Relaxed surfaces of Ru3Nb4O14 (P42/mnm)

Miller indices refer to the conventional cell with roughly a = 4.8 Å, c = 20.6 Å. A slab's termination, or an adsorbate's site, needn't be the most stable one. Unless it was free, the lattice is the bulk crystal's, which may come from another functional.

A (100) slab (24 Nb, 84 O and 18 Ru atoms, net moment 16 μB), relaxed in r2SCAN with the first 56 atoms held:
126
Lattice="4.7973 0 0 0 20.6292 0 0 0 28.7903" pbc="T T F"
O 3.324 0 11.723
O 3.387 2.932 11.785
O 3.407 5.933 11.806
O 3.379 8.796 11.777
O 3.379 11.833 11.777
O 3.407 14.696 11.806
O 3.387 17.697 11.785
O 0.98 1.518 12.216
O 1.008 4.382 12.187
O 0.988 7.382 12.208
O 0.988 13.247 12.208
O 1.008 16.248 12.187
O 0.98 19.111 12.216
O 0.925 10.315 12.27
Ru 0 0 13.196
Nb 0 3.08 13.196
Ru 0 5.824 13.196
Nb 0 8.759 13.196
Nb 0 11.87 13.196
Ru 0 14.805 13.196
Nb 0 17.549 13.196
O 3.872 10.315 14.121
O 3.818 1.518 14.176
O 3.789 4.382 14.204
O 3.809 7.382 14.184
O 3.809 13.247 14.184
O 3.789 16.248 14.204
O 3.818 19.111 14.176
O 1.411 2.932 14.606
O 1.39 5.933 14.586
O 1.419 8.796 14.615
O 1.419 11.833 14.615
O 1.39 14.696 14.586
O 1.411 17.697 14.606
O 1.473 0 14.669
Nb 2.399 1.555 15.595
Ru 2.399 4.49 15.595
Nb 2.399 7.234 15.595
Ru 2.399 10.315 15.595
Nb 2.399 13.395 15.595
Ru 2.399 16.139 15.595
Nb 2.399 19.074 15.595
O 3.324 0 16.52
O 3.387 2.932 16.583
O 3.407 5.933 16.603
O 3.379 8.796 16.574
O 3.379 11.833 16.574
O 3.407 14.696 16.603
O 3.387 17.697 16.583
O 0.98 1.518 17.013
O 1.008 4.382 16.985
O 0.988 7.382 17.005
O 0.988 13.247 17.005
O 1.008 16.248 16.985
O 0.98 19.111 17.013
O 0.925 10.315 17.068
O 0.622 4.415 7.272
O 0.459 7.457 7.266
O 0.459 13.172 7.266
O 0.622 16.214 7.272
O 0.468 1.517 7.384
O 0.468 19.112 7.384
O 0.615 10.315 7.458
Ru 4.49 0 8.315
Nb 0.125 3.058 8.39
Nb 0.125 17.571 8.39
Ru 4.695 5.911 8.452
Nb 0.121 8.777 8.499
Nb 0.121 11.853 8.499
Ru 4.695 14.718 8.452
O 3.68 4.387 9.237
O 3.676 10.315 9.241
O 3.68 16.242 9.237
O 3.647 1.565 9.299
O 3.636 7.476 9.297
O 3.636 13.153 9.297
O 3.647 19.064 9.299
O 1.389 2.971 9.803
O 1.272 5.95 9.777
O 1.272 14.679 9.777
O 1.389 17.658 9.803
O 1.414 8.797 9.853
O 1.414 11.832 9.853
O 1.467 0 9.961
Nb 2.377 1.518 10.83
Ru 2.372 4.508 10.754
Nb 2.402 7.183 10.826
Ru 2.417 10.315 10.811
Nb 2.402 13.446 10.826
Ru 2.372 16.121 10.754
Nb 2.377 19.111 10.83
Ru 0.018 0 17.98
Nb 0.004 3.132 17.965
Ru 4.77 5.807 18.037
Nb 4.775 8.796 17.961
Nb 4.775 11.833 17.961
Ru 4.77 14.822 18.037
Nb 0.004 17.498 17.965
O 3.866 10.315 18.829
O 3.812 1.518 18.938
O 3.812 19.111 18.938
O 3.671 4.364 19.013
O 3.788 7.343 18.987
O 3.788 13.286 18.987
O 3.671 16.265 19.013
O 1.277 0 19.549
O 1.238 2.839 19.493
O 1.248 8.75 19.491
O 1.248 11.879 19.491
O 1.238 17.79 19.493
O 1.281 5.927 19.554
O 1.281 14.702 19.554
Nb 2.52 1.538 20.291
Ru 2.297 4.404 20.338
Ru 2.297 16.225 20.338
Nb 2.52 19.091 20.291
Nb 2.524 7.256 20.401
Nb 2.524 13.373 20.401
Ru 2.091 10.315 20.476
O 3.014 0 21.332
O 2.867 8.798 21.407
O 2.867 11.831 21.407
O 2.858 2.858 21.524
O 3.021 5.9 21.518
O 3.021 14.729 21.518
O 2.858 17.771 21.524

A (101) slab (24 Nb, 84 O and 18 Ru atoms, net moment 16 μB), relaxed in r2SCAN with the first 54 atoms held:
126
Lattice="4.7973 0 0 0 21.1796 0 0 0 29.3983" pbc="T T F"
O 3.387 1.002 11.963
Nb 2.399 5.416 11.975
O 3.809 11.592 11.963
Nb 0 16.006 11.975
O 1.419 10.117 12.063
O 0.98 20.707 12.063
O 1.008 2.323 12.683
O 3.407 3.92 12.663
Ru 2.399 8.417 12.673
O 1.39 12.913 12.683
O 3.789 14.51 12.663
Ru 0 19.006 12.673
O 3.379 6.716 13.284
O 3.818 17.306 13.284
Nb 0 0.827 13.371
O 0.988 5.241 13.383
Nb 2.399 11.417 13.371
O 1.411 15.831 13.383
Ru 0 3.5 13.992
O 3.379 9.673 13.971
Ru 2.399 14.09 13.992
O 3.818 20.263 13.971
O 0.925 8.083 14.108
O 1.473 18.673 14.108
O 3.789 1.866 14.648
O 3.407 12.456 14.648
O 1.411 0.363 14.711
Nb 0 6.359 14.657
O 0.988 10.953 14.711
Nb 2.399 16.948 14.657
O 3.809 4.793 15.308
O 3.387 15.383 15.308
O 1.39 3.291 15.371
Nb 0 9.388 15.362
O 1.008 13.88 15.371
Nb 2.399 19.978 15.362
O 3.872 7.664 15.911
O 3.324 18.253 15.911
Ru 2.399 1.657 16.027
O 1.419 6.073 16.048
Ru 0 12.247 16.027
O 0.98 16.663 16.048
Nb 2.399 4.33 16.648
O 3.809 10.505 16.636
Nb 0 14.92 16.648
O 3.387 21.095 16.636
O 1.419 9.031 16.735
O 0.98 19.62 16.735
O 3.407 2.834 17.336
Ru 2.399 7.33 17.346
O 3.789 13.424 17.336
Ru 0 17.92 17.346
O 1.008 1.236 17.356
O 1.39 11.826 17.356
O 0.623 0.414 7.506
O 1.775 11.004 7.506
O 0.539 3.302 7.878
O 1.86 13.892 7.878
Ru 2.561 9.406 8.187
Ru 4.635 19.996 8.187
O 1.017 6.159 8.575
O 3.557 7.894 8.636
O 1.382 16.748 8.575
O 3.639 18.484 8.636
Nb 0.137 1.76 8.779
Nb 2.262 12.35 8.779
O 3.521 0.287 9.179
O 3.675 10.877 9.179
Ru 4.772 4.552 9.371
Ru 2.424 15.142 9.371
O 0.984 9.079 9.522
O 1.415 19.669 9.522
Nb 0.16 7.218 9.774
Nb 2.238 17.808 9.774
O 3.699 2.962 9.868
O 3.497 13.552 9.868
O 1.387 1.469 10.138
O 1.012 12.059 10.138
O 3.806 5.867 10.641
O 3.39 16.457 10.641
O 1.328 4.364 10.693
Nb 4.781 10.263 10.739
O 1.07 14.953 10.693
Nb 2.415 20.853 10.739
Ru 2.395 2.763 11.347
O 3.777 8.823 11.319
Ru 0.003 13.353 11.347
O 3.419 19.413 11.319
O 1.443 7.144 11.379
O 0.955 17.733 11.379
O 3.417 5.628 17.973
Nb 2.382 10.372 18.043
O 3.779 16.218 17.973
Nb 0.016 20.962 18.043
O 1.005 4.112 18.129
O 1.394 14.701 18.129
Ru 4.743 2.355 18.641
O 3.336 8.612 18.646
Ru 2.453 12.945 18.641
O 3.86 19.202 18.646
O 1.049 6.986 18.834
O 1.349 17.576 18.834
O 3.711 0.737 19.363
Nb 0.086 5.423 19.36
O 3.485 11.327 19.363
Nb 2.312 16.013 19.36
O 1.068 9.771 19.49
O 1.331 20.361 19.49
O 3.809 3.697 19.893
O 3.387 14.287 19.893
O 1.305 2.081 20.024
Nb 4.559 8.384 20.03
O 1.093 12.671 20.024
Nb 2.637 18.974 20.03
O 3.987 6.627 20.561
O 3.209 17.217 20.561
Ru 2.339 0.511 20.703
Ru 0.06 11.101 20.703
O 1.208 4.796 20.931
O 1.19 15.386 20.931
Nb 2.343 3.281 20.978
Nb 0.056 13.871 20.978
O 4.104 9.353 21.504
O 3.092 19.943 21.504
O 2.804 1.992 22.194
O 4.392 12.582 22.194

A (103) slab (24 Nb, 84 O and 18 Ru atoms, net moment 16 μB), relaxed in r2SCAN with the first 42 atoms held:
126
Lattice="4.7973 0 0 0 25.1534 0 0 0 26.1275" pbc="T T F"
O 3.809 10.299 11.324
O 3.387 22.876 11.324
O 1.39 1.326 11.404
Ru 0 12.142 11.405
O 1.008 13.902 11.404
Ru 2.399 24.719 11.405
O 3.809 2.744 11.903
Nb 0 4.439 11.881
O 3.387 15.321 11.903
Nb 2.399 17.016 11.881
O 0.925 6.244 12.012
O 1.473 18.821 12.012
O 3.379 7.771 12.476
O 1.39 11.257 12.483
O 3.818 20.348 12.476
O 1.008 23.834 12.483
Nb 2.399 9.613 12.566
Nb 0 22.19 12.566
Nb 2.399 1.816 12.976
Nb 0 14.393 12.976
O 3.407 0.172 13.058
O 1.419 3.658 13.066
O 3.789 12.748 13.058
O 0.98 16.234 13.066
O 3.872 5.185 13.53
O 3.324 17.762 13.53
O 0.988 8.685 13.638
O 1.411 21.261 13.638
Nb 0 6.99 13.661
Nb 2.399 19.567 13.661
O 3.407 10.103 14.138
Ru 2.399 11.864 14.136
O 3.789 22.68 14.138
Ru 0 24.44 14.136
O 0.988 1.13 14.217
O 1.411 13.707 14.217
O 3.379 2.536 14.673
Ru 2.399 4.342 14.738
O 3.818 15.113 14.673
Ru 0 16.919 14.738
O 1.419 6.148 14.803
O 0.98 18.724 14.803
O 3.507 0.532 7.336
O 3.689 13.109 7.336
O 1.358 3.914 7.379
O 1.04 16.49 7.379
Ru 2.42 2.208 7.591
Ru 4.776 14.785 7.591
O 3.57 5.699 7.736
O 3.626 18.276 7.736
O 0.454 8.548 8.17
O 1.945 21.124 8.17
O 1.073 1.347 8.586
O 3.357 10.579 8.56
Nb 2.655 12.338 8.645
O 1.326 13.923 8.586
O 3.839 23.155 8.56
Nb 4.541 24.915 8.645
Nb 2.381 4.435 8.822
Nb 4.554 6.863 8.77
Nb 0.017 17.012 8.822
Nb 2.642 19.44 8.77
O 3.624 2.955 8.96
O 3.572 15.532 8.96
O 1.429 6.239 9.267
O 0.97 18.816 9.267
Nb 4.795 9.79 9.639
O 0.986 11.422 9.622
Nb 2.401 22.367 9.639
O 1.413 23.999 9.622
O 3.652 8.065 9.895
O 3.544 20.642 9.895
O 3.766 0.375 10.206
Ru 0.084 2.082 10.184
O 3.43 12.952 10.206
Ru 2.315 14.659 10.184
O 1.161 3.874 10.317
O 1.238 16.451 10.317
O 3.648 5.449 10.451
O 3.548 18.026 10.451
Ru 2.323 7.1 10.91
O 1.334 8.896 10.904
Ru 0.075 19.677 10.91
O 1.065 21.473 10.904
O 3.789 7.555 15.262
O 3.407 20.132 15.262
Ru 0.002 9.395 15.36
O 1.054 11.124 15.389
Ru 2.397 21.972 15.36
O 1.345 23.701 15.389
Nb 4.617 1.521 15.792
O 3.503 12.473 15.812
Nb 2.579 14.097 15.792
O 3.693 25.049 15.812
O 1.003 3.455 15.857
O 1.396 16.032 15.857
O 3.392 5.037 16.457
O 1.317 8.469 16.45
O 3.804 17.614 16.457
O 1.082 21.046 16.45
Nb 2.447 6.825 16.617
Nb 4.749 19.401 16.617
O 1.211 0.83 17.021
O 3.823 9.977 17.018
O 1.188 13.407 17.021
O 3.373 22.553 17.018
Nb 0.227 11.593 17.147
Nb 2.171 24.169 17.147
Nb 0.231 4.235 17.336
Nb 2.168 16.812 17.336
O 3.883 2.528 17.354
O 3.313 15.105 17.354
O 0.992 5.912 17.583
O 1.407 18.488 17.583
Ru 2.477 9.033 17.914
Ru 4.719 21.61 17.914
O 3.379 7.324 18.186
O 1.443 10.691 18.159
O 3.817 19.9 18.186
O 0.955 23.268 18.159
Ru 2.288 1.779 18.5
Ru 0.111 14.356 18.5
O 3.047 0.064 18.556
O 4.149 12.641 18.556
O 1.251 3.379 18.722
O 1.147 15.956 18.722

A (102) slab (24 Nb, 84 O and 18 Ru atoms, net moment 16 μB), relaxed in r2SCAN with the first 48 atoms held:
126
Lattice="4.7973 0 0 0 22.7513 0 0 0 28.1378" pbc="T T F"
O 3.324 17.303 11.646
O 1.39 10.716 11.74
Nb 0 13.889 11.682
O 3.789 12.284 12.048
O 0.925 5.697 12.142
Nb 2.399 9.111 12.105
Nb 0 3.896 12.326
O 3.379 7.281 12.335
O 1.39 0.747 12.394
O 3.809 2.231 12.641
O 0.98 18.472 12.733
Ru 2.399 21.765 12.7
O 3.387 19.935 12.939
O 1.411 13.428 13.024
Ru 0 16.682 12.981
O 3.818 14.892 13.23
O 0.988 8.382 13.322
Ru 2.399 11.599 13.263
O 1.419 3.331 13.628
Nb 0 6.716 13.637
O 3.407 9.865 13.569
O 3.872 4.916 13.821
Nb 2.399 1.502 13.857
O 1.008 21.08 13.915
O 3.407 22.648 14.223
O 1.473 16.061 14.317
Nb 0 19.475 14.28
Nb 2.399 14.26 14.501
O 3.818 17.645 14.51
O 1.008 11.111 14.569
O 3.387 12.595 14.816
O 1.419 6.084 14.908
Ru 0 9.378 14.875
O 3.809 7.548 15.114
O 0.988 1.041 15.199
Ru 2.399 4.295 15.156
O 3.379 2.505 15.405
Ru 0 21.963 15.438
O 1.411 18.746 15.497
O 3.789 20.229 15.744
O 0.98 13.695 15.803
Nb 2.399 17.08 15.812
Nb 0 11.866 16.032
O 3.324 15.28 15.995
O 1.39 8.693 16.09
O 3.789 10.261 16.398
O 0.925 3.673 16.492
Nb 2.399 7.088 16.455
O 1.998 12.551 7.12
O 3.73 9.666 7.649
O 1.261 2.572 7.983
Nb 2.537 11.079 8.028
O 3.449 4.503 8.099
O 0.485 7.26 8.113
Ru 2.38 0.962 8.518
O 1.356 15.415 8.525
O 0.724 20.219 8.451
O 3.496 22.161 8.633
Ru 4.697 18.524 8.729
Ru 2.411 13.722 8.934
O 3.641 16.997 8.857
O 1.085 10.403 9.034
Nb 4.775 8.708 9.121
Nb 4.279 5.732 9.151
O 3.546 12.074 9.214
Nb 2.249 3.37 9.306
O 3.32 7.384 9.447
O 1.276 5.215 9.475
O 1.031 0.321 9.645
O 3.518 1.954 9.783
Nb 4.726 21.351 9.792
Nb 2.273 16.173 9.941
O 1.419 18.01 10.04
O 3.687 19.693 10.132
O 1.089 13.164 10.214
O 3.383 14.62 10.458
O 1.19 8.134 10.635
O 3.733 9.667 10.647
Ru 0.054 11.445 10.555
O 3.562 4.62 10.805
Ru 2.313 6.394 10.823
O 1.076 3.052 10.882
Ru 0.024 1.241 11.092
O 1.411 20.765 11.179
O 3.801 22.268 11.379
O 0.932 15.699 11.471
Nb 2.358 18.985 11.464
Nb 4.757 1.992 16.673
O 3.33 5.278 16.667
O 1.403 21.46 16.759
O 3.81 0.212 16.959
Ru 2.423 19.735 17.046
Ru 4.712 14.582 17.315
O 1.163 16.356 17.333
O 3.474 17.924 17.255
O 1.335 11.31 17.491
O 3.589 12.843 17.503
Ru 2.453 9.531 17.583
O 0.984 6.356 17.679
O 3.488 7.812 17.923
O 1.288 1.283 18.006
O 3.818 2.967 18.097
Nb 4.672 4.803 18.197
Nb 2.327 22.377 18.346
O 1.119 19.022 18.354
O 3.43 20.656 18.493
O 0.922 13.593 18.691
O 3.675 15.762 18.662
Nb 4.647 17.607 18.832
O 1.148 8.902 18.924
Nb 2.376 12.268 19.017
Nb 1.881 15.244 18.987
O 3.484 10.574 19.103
Ru 0.012 7.255 19.204
O 1.242 3.98 19.281
Ru 2.298 2.453 19.408
O 1.098 21.567 19.505
O 3.754 5.562 19.613
Ru 4.778 20.014 19.62
O 3.122 0.757 19.687
O 2.884 13.717 20.024
O 1.051 16.474 20.039
Nb 0.139 9.897 20.11
O 3.659 18.404 20.154
O 1.331 11.31 20.488
O 4.397 8.426 21.018
